Relaxed structures from a DFT study of these cases:
- the sublimation In2(C7H8NO)2(Me)4(s) → In2(C7H8NO)2(Me)4(g) (C7H8NO has SMILES CC([O-])c1ccccn1); molecular crystal, 2 formula units per primitive cell, hypothetical packing copied from the Ga analogue
- the sublimation 1/2 In2(C7H8NO)2(Me)4(s) → InC9H14NO(g) (C7H8NO has SMILES CC([O-])c1ccccn1); molecular crystal, 2 formula units per primitive cell, hypothetical packing copied from the Ga analogue
- solid In2(C7H8NO)2(Me)4 (C7H8NO has SMILES CC([O-])c1ccccn1); molecular crystal, 2 formula units per primitive cell, hypothetical packing copied from the Ga analogue
- gaseous In2(C7H8NO)2(Me)4 (C7H8NO has SMILES CC([O-])c1ccccn1); 2 formula units per primitive cell, hypothetical packing copied from the Ga analogue
- gaseous InC9H14NO, the monomer of In2(C7H8NO)2(Me)4 (C7H8NO has SMILES CC([O-])c1ccccn1); 2 formula units per primitive cell, hypothetical packing copied from the Ga analogue

They can include metastable forms, forms that only their symmetry keeps from distorting, and reference structures, such as a clean host or a free molecule. Many lattices were held, and may come from another functional.

The crystal (InC9H14NO), relaxed in rev-vdW-DF2 with the lattice free:
{"group": "P2/c", "cell": {"a": 8.128, "b": 8.649, "c": 15.78, "beta": 114.23}, "sites": [["C", "4g", 0.1205, 0.416, 0.6323], ["C", "4g", 0.2178, 0.2977, 0.428], ["C", "4g", 0.2199, 0.0375, 0.134], ["C", "4g", 0.2627, 0.3479, 0.3566], ["C", "4g", 0.2688, 0.0735, 0.8756], ["C", "4g", 0.3462, 0.2343, 0.872], ["C", "4g", 0.4255, 0.3286, 0.0374], ["C", "4g", 0.445, 0.3647, 0.3746], ["C", "4g", 0.4812, 0.2783, 0.9691], ["H", "4g", 0.016, 0.4258, 0.561], ["H", "4g", 0.0538, 0.4131, 0.6805], ["H", "4g", 0.0769, 0.2842, 0.4176], ["H", "4g", 0.129, 0.0678, 0.1674], ["H", "4g", 0.1545, 0.0691, 0.0599], ["H", "4g", 0.1576, 0.375, 0.2882], ["H", "4g", 0.1644, 0.0435, 0.8067], ["H", "4g", 0.2074, 0.4807, 0.1475], ["H", "4g", 0.2081, 0.0689, 0.9265], ["H", "4g", 0.2345, 0.32, 0.8521], ["H", "4g", 0.2816, 0.3409, 0.0206], ["H", "4g", 0.346, 0.1036, 0.1673], ["H", "4g", 0.3774, 0.0133, 0.3948], ["H", "4g", 0.4848, 0.4086, 0.3208], ["In", "4g", 0.285, 0.2088, 0.6508], ["N", "4g", 0.3433, 0.2642, 0.5133], ["O", "4g", 0.4255, 0.2393, 0.8082]]}

A free molecule (18 C, 28 H, 2 In, 2 N and 2 O atoms), relaxed in rev-vdW-DF2:
52
pbc="F F F"
H 2.621 -5.365 3.466
H -4.254 3.44 -4.212
H 3.664 -5.564 1.18
H -5.478 3.426 -2.008
H 1.249 -3.335 3.991
H -1.912 2.553 -4.294
H 3.258 -3.726 -0.476
H -4.298 2.5 0.001
H 1.917 -0.721 4.128
H 1.057 0.665 3.391
H 2.537 0.029 2.623
H 0.355 3.399 -3.091
H 1.552 2.41 -2.201
H 0.363 3.391 -1.299
H -0.13 -1.488 2.898
H -0.302 0.978 -3.095
H -0.422 -2.693 -1.557
H 1.124 -3.121 -2.348
H 0.103 -1.82 -3.024
H 3.054 1.211 -0.068
H 4.062 -0.241 -0.351
H 3.502 0.74 -1.734
H -3.916 -0.17 1.074
H -2.738 -1.286 1.822
H -2.894 -1.215 0.043
H 0.372 2.828 1.631
H -0.743 2.512 2.993
H -1.276 3.524 1.622
C 2.483 -4.58 2.72
C -3.773 3.06 -3.309
C 3.062 -4.697 1.453
C -4.457 3.053 -2.09
C 1.721 -3.455 3.013
C -2.473 2.569 -3.357
C 2.84 -3.679 0.534
C -3.804 2.542 -0.974
C 1.55 -2.468 2.034
C -1.882 2.077 -2.186
N 2.103 -2.593 0.819
N -2.549 2.067 -1.023
O 0.374 -0.569 1.121
O -0.208 0.764 -1.046
C 1.626 -0.25 3.175
C 0.514 2.773 -2.198
C 0.766 -1.191 2.306
C -0.447 1.567 -2.16
C 0.45 -2.291 -2.093
C 3.226 0.358 -0.741
C -2.918 -0.618 0.967
C -0.678 2.646 1.903
In 1.402 -0.828 -0.797
In -1.354 0.884 0.819

A free molecule (18 C, 28 H, 2 In, 2 N and 2 O atoms), relaxed in rev-vdW-DF2:
52
pbc="F F F"
H 2.546 -5.396 3.452
H -4.24 3.415 -4.228
H 3.603 -5.591 1.172
H -5.464 3.414 -2.024
H 1.197 -3.351 3.983
H -1.894 2.537 -4.302
H 3.238 -3.732 -0.47
H -4.28 2.514 -0.007
H 1.887 -0.75 4.155
H 1.052 0.653 3.422
H 2.536 0.009 2.667
H 0.373 3.394 -3.119
H 1.573 2.417 -2.219
H 0.387 3.411 -1.327
H -0.151 -1.481 2.89
H -0.283 0.974 -3.088
H 1.102 -3.114 -2.331
H 0.102 -1.801 -3.015
H -0.438 -2.659 -1.544
H 4.077 -0.255 -0.339
H 3.53 0.72 -1.732
H 3.082 1.209 -0.071
H -3.902 -0.16 1.049
H -2.729 -1.271 1.811
H -2.863 -1.202 0.031
H -0.754 2.528 3.004
H -1.265 3.543 1.627
H 0.381 2.841 1.657
C 2.425 -4.603 2.711
C -3.757 3.046 -3.321
C 3.012 -4.717 1.448
C -4.441 3.046 -2.103
C 1.677 -3.47 3.009
C -2.455 2.56 -3.365
C 2.813 -3.687 0.537
C -3.786 2.55 -0.982
C 1.528 -2.472 2.037
C -1.862 2.082 -2.19
N 2.089 -2.594 0.826
N -2.528 2.08 -1.027
O 0.388 -0.547 1.13
O -0.182 0.789 -1.035
C 1.614 -0.266 3.203
C 0.535 2.78 -2.219
C 0.757 -1.188 2.313
C -0.425 1.576 -2.161
C 0.441 -2.273 -2.081
C 3.248 0.349 -0.736
C -2.901 -0.605 0.954
C -0.673 2.662 1.916
In 1.412 -0.818 -0.788
In -1.34 0.904 0.822

A free molecule (9 C, 14 H, 1 In, 1 N and 1 O atoms), relaxed in rev-vdW-DF2:
26
pbc="F F F"
H -0.371 -3.918 1.842
H -0.626 -4.029 -0.663
H -0.088 -1.677 2.927
H -0.594 -1.885 -1.957
H 1.854 0.191 2.727
H 1.646 1.949 2.453
H 2.122 0.887 1.099
H -0.564 0.798 2.605
H -2.983 1.939 -1.309
H -2.579 0.833 -2.655
H -2.277 2.582 -2.826
H 2.209 2.498 -1.484
H 2.297 0.728 -1.701
H 1.775 1.771 -3.059
O -0.444 1.805 0.826
C -0.354 -3.007 1.24
C -0.497 -3.076 -0.149
C -0.197 -1.766 1.844
C -0.48 -1.89 -0.869
C -0.188 -0.608 1.057
N -0.334 -0.69 -0.278
C 1.506 0.953 2.01
C 0.011 0.787 1.65
C -2.27 1.742 -2.119
C 1.734 1.634 -1.97
In -0.309 1.452 -1.24
